Relaxed surfaces of Fe6Sn2B (P-62m)

Miller indices refer to the conventional cell with roughly a = 6.8 Å, c = 3.0 Å. A slab's termination, or an adsorbate's site, needn't be the most stable one. Unless it was free, the lattice is the bulk crystal's, which may come from another functional.

A (10-10) slab (2 B, 12 Fe and 4 Sn atoms, net moment 30.4 μB), relaxed in r2SCAN:
18
Lattice="3.0413 0 0 0 6.7292 0 0 0 24.0238" pbc="T T F"
Sn 0 3.417 6.845
Fe 1.521 1.144 7.238
Fe 0 5.962 7.769
Fe 1.521 4.422 9.015
Fe 0 1.537 9.066
B 1.521 6.715 9.066
Fe 0 5.971 10.381
Fe 1.521 1.106 11.042
Sn 0 3.371 11.027
Sn 0 0.006 12.997
Fe 1.521 4.471 12.982
Fe 0 2.606 13.643
Fe 1.521 1.057 15.009
B 1.521 3.35 14.958
Fe 0 4.902 14.958
Fe 0 2.597 16.255
Fe 1.521 4.509 16.786
Sn 0 0.053 17.179

A (11-20) slab (4 B, 24 Fe and 8 Sn atoms, net moment 60.9 μB), relaxed in r2SCAN with the first 14 atoms held:
36
Lattice="3.0413 0 0 0 11.6554 0 0 0 28.1403" pbc="T T F"
Sn 0 1.943 12.01
B 1.521 5.828 12.01
Sn 0 9.713 12.01
Fe 0 4.524 12.763
Fe 0 7.131 12.763
Fe 0 0 13.869
Fe 1.521 1.958 14.244
Fe 1.521 9.697 14.244
Fe 1.521 5.828 14.271
B 1.521 0 15.375
Sn 0 3.885 15.375
Sn 0 7.77 15.375
Fe 0 1.304 16.127
Fe 0 10.352 16.127
Fe 0 0 7.182
Fe 1.521 1.921 7.665
Fe 1.521 9.734 7.665
Sn 0 4.086 8.423
Sn 0 7.569 8.423
B 1.521 0 8.695
Fe 0 1.349 9.442
Fe 0 10.306 9.442
Fe 0 5.828 10.502
Fe 1.521 3.854 10.794
Fe 1.521 7.801 10.794
Fe 1.521 0 10.944
Fe 0 5.828 17.165
Fe 1.521 0 17.605
Fe 1.521 3.811 17.57
Fe 1.521 7.844 17.57
B 1.521 5.828 18.646
Sn 0 1.867 18.973
Sn 0 9.788 18.973
Fe 0 4.527 19.397
Fe 0 7.129 19.397
Fe 1.521 5.828 20.803

A (21-30) slab (5 B, 30 Fe and 10 Sn atoms, net moment 76.7 μB), relaxed in r2SCAN with the first 19 atoms held:
45
Lattice="3.0413 0 0 0 17.8038 0 0 0 26.791" pbc="T T F"
Fe 0 7.781 11.316
Fe 0 12.433 11.547
Fe 1.521 14.426 11.545
Sn 0 2.543 11.557
Fe 0 5.22 11.808
Fe 1.521 10.581 12.285
Sn 0 16.532 12.291
Fe 1.521 6.786 13.043
B 1.521 12.717 13.025
Fe 0 14.14 13.518
Fe 0 0.987 13.75
Fe 1.521 2.981 13.748
Sn 0 8.902 13.76
Fe 0 11.579 14.011
Sn 0 5.087 14.494
Fe 1.521 16.939 14.488
B 1.521 1.272 15.228
Fe 1.521 13.144 15.246
Fe 0 2.694 15.721
Fe 0 17.512 7.175
Fe 1.521 1.67 7.271
Sn 0 3.951 7.618
Fe 1.521 15.726 8.03
B 1.521 0.012 8.656
Fe 0 1.481 9.131
Sn 0 13.765 9.215
Fe 0 6.052 9.323
Fe 1.521 8.044 9.462
Fe 0 16.644 9.656
Sn 0 10.304 9.88
Fe 1.521 4.194 10.001
B 1.521 6.33 10.797
Fe 1.521 0.44 10.868
Fe 0 7.307 15.893
Fe 1.521 9.344 15.91
Fe 0 0.123 16.206
Sn 0 15.244 16.189
Fe 1.521 5.351 16.695
Sn 0 11.521 16.906
Fe 1.521 1.739 17.335
B 1.521 7.544 17.347
Fe 0 8.974 17.832
Fe 0 6.414 18.336
Sn 0 3.729 18.462
Fe 1.521 7.969 19.46
